Crystal record: K2HfPoO6 (Fm-3m)

The starting structure is a guess, made by putting other elements into another crystal's structure, with its cell estimated from like compounds, by learned potentials and a fit to DFT's volumes.

Structure relaxed by r2SCAN in the program VASP. Relaxed separately: the hybrid HSE06 (VASP) and PBEsol (VASP).

Computing times, on virtual CPUs of a shared Intel Xeon server
Method | k-points | One run
r2SCAN (VASP) | 5×5×5 | 1.9 min on 1 CPU
PBEsol (VASP) | 5×5×5 | 57 s on 1 CPU
SCAN (VASP) | 5×5×5 | 3.2 min on 1 CPU
SCAN+rVV10 (VASP) | 5×5×5 | 2.3 min on 1 CPU
DSH (VASP) | 3×3×3 | 4.8 min on 6 CPUs
HSE06 (VASP) | 3×3×3 | 2.3 min on 16 CPUs
One run is the wall time to compute the 10-atom cell from scratch, at fixed geometry with those k-points, plus any analysis of its bands, orbitals and charges, which differs between methods. One run of DSH (VASP) leaves out the run for its permittivity. Semilocal runs correct the energies, forces and stresses of HSE06 (VASP) for a coarse k-mesh, and a single run's time leaves them out.

Spin-orbit coupling splits the 6p bands of Po by 2 eV or more, so the gaps, masses and densities of states of a method without it are rough. The HSE06 k-mesh is coarse, which can put its gap about 0.05 eV off.

The crystal is cubic (Fm-3m). Its primitive cell in POSCAR format:
K2HfPoO6
1.0
0 4.0968 4.0968
4.0968 0 4.0968
4.0968 4.0968 0
O K Hf Po
6 2 1 1
Direct
0.7483 0.2517 0.2517
0.2517 0.7483 0.7483
0.2517 0.7483 0.2517
0.7483 0.2517 0.7483
0.2517 0.2517 0.7483
0.7483 0.7483 0.2517
0.25 0.25 0.25
0.75 0.75 0.75
0 0 0
0.5 0.5 0.5

Band gap (eV): r2SCAN gives 1.04, HSE06 gives 2.36, PBEsol gives 0.56
Formation energy (eV/atom): r2SCAN gives −2.130, HSE06 gives −1.949, PBEsol gives −1.996
Volume per atom (Å³): r2SCAN gives 13.75, HSE06 gives 13.62, PBEsol gives 13.73
Bulk modulus (GPa): r2SCAN gives 154, PBEsol gives 147
Harmonic-mean electron mass (m_e): r2SCAN gives 0.347, HSE06 gives 0.349, PBEsol gives 0.336
Shear modulus (GPa): r2SCAN gives 105, PBEsol gives 100

In r2SCAN the gap is nearly direct; the valence edge is mainly O p; the conduction edge is mainly O p, Po s and Hf d. The hybrid DSH in the program VASP disagrees on the band gap, giving 3.09 eV.

At 0 K, PBEsol finds no imaginary vibration at the zone centre.